Relaxed point defects in Ga3Hf10C6 (Pm)

Each is one defect in a periodic cell, named by the atoms that it adds and removes. Nearby atoms may have rearranged, and its site needn't be the most stable one. Unless it was free, the lattice is the bulk crystal's, which may come from another functional.

One interstitial He atom (C24Ga12HeHf40, net moment 0.9 μB), relaxed in r2SCAN with the lattice free:
77
Lattice="-3.7962 0 -16.141 9.5103 6.5915 16.1362 9.5103 -6.5915 16.1362" pbc="T T T"
C -1.921 -0.002 -10.17
Hf -0.014 -0.001 -9.004
Hf 2.835 -1.651 -4.575
Hf -0.02 0.002 -4.538
Hf 2.844 1.654 -4.537
C 0.938 -1.651 -3.295
C 0.938 1.653 -3.269
Hf 1.898 -0.005 -2.069
Ga 5.612 -3.167 -0.02
Ga 5.612 -0.134 -0.02
He 2.746 -1.651 0.76
Hf 4.721 1.633 2.021
Hf 4.781 -1.651 2.116
Hf 1.845 0.056 2.073
C 6.63 -4.924 3.19
C 3.773 -3.295 3.206
C 6.667 -1.651 3.21
C 3.773 -0.006 3.206
C 6.63 1.622 3.19
C 3.78 3.29 3.193
C 6.653 4.941 3.172
Hf 5.691 -3.306 4.601
Hf 2.826 -1.651 4.593
Hf 5.691 0.004 4.601
Hf 2.833 1.655 4.593
Hf 5.676 3.29 4.592
C 7.592 -3.296 5.972
C 4.734 -1.651 5.981
C 7.592 -0.005 5.972
C 4.733 1.646 5.969
C 7.589 3.291 5.966
Hf 6.641 -4.948 7.139
Hf 9.498 -3.296 7.136
Hf 6.642 -1.651 7.148
Hf 9.498 -0.005 7.136
Hf 6.641 1.647 7.139
Hf 9.496 3.291 7.132
Hf 6.641 4.941 7.136
Ga 8.546 -4.954 9.377
Ga 5.664 -3.324 9.375
Ga 8.565 -1.651 9.371
Ga 5.664 0.022 9.375
Ga 8.546 1.653 9.377
Ga 5.694 3.297 9.377
Ga 8.553 4.941 9.381
Hf 9.502 -3.304 11.581
Hf 12.359 -1.651 11.604
Hf 9.502 0.002 11.581
Hf 12.354 1.636 11.599
Hf 9.49 3.288 11.599
C 7.593 -3.304 12.807
C 10.455 -1.651 12.844
C 7.593 0.003 12.807
C 10.448 1.637 12.867
C 7.593 3.291 12.856
Hf 8.527 -1.651 14.015
Hf 8.546 -4.936 14.087
Hf 11.395 -3.29 14.103
Hf 11.395 -0.012 14.103
Hf 8.546 1.634 14.087
Hf 11.408 3.295 14.067
Hf 8.544 4.941 14.084
Ga 9.527 3.317 16.12
Ga 9.527 6.565 16.12
Hf 11.385 -3.292 18.16
Hf 14.244 -1.651 18.164
Hf 11.385 -0.009 18.16
Hf 14.232 1.656 18.157
Hf 11.356 3.234 18.209
C 13.29 0 19.329
Hf 12.346 -1.651 20.723
Hf 15.186 0 20.728
Hf 12.343 1.635 20.729
C 14.249 -1.651 22.105
C 14.243 1.644 22.105
Ga 15.205 -0.007 25.514
C 17.103 -0.001 28.992
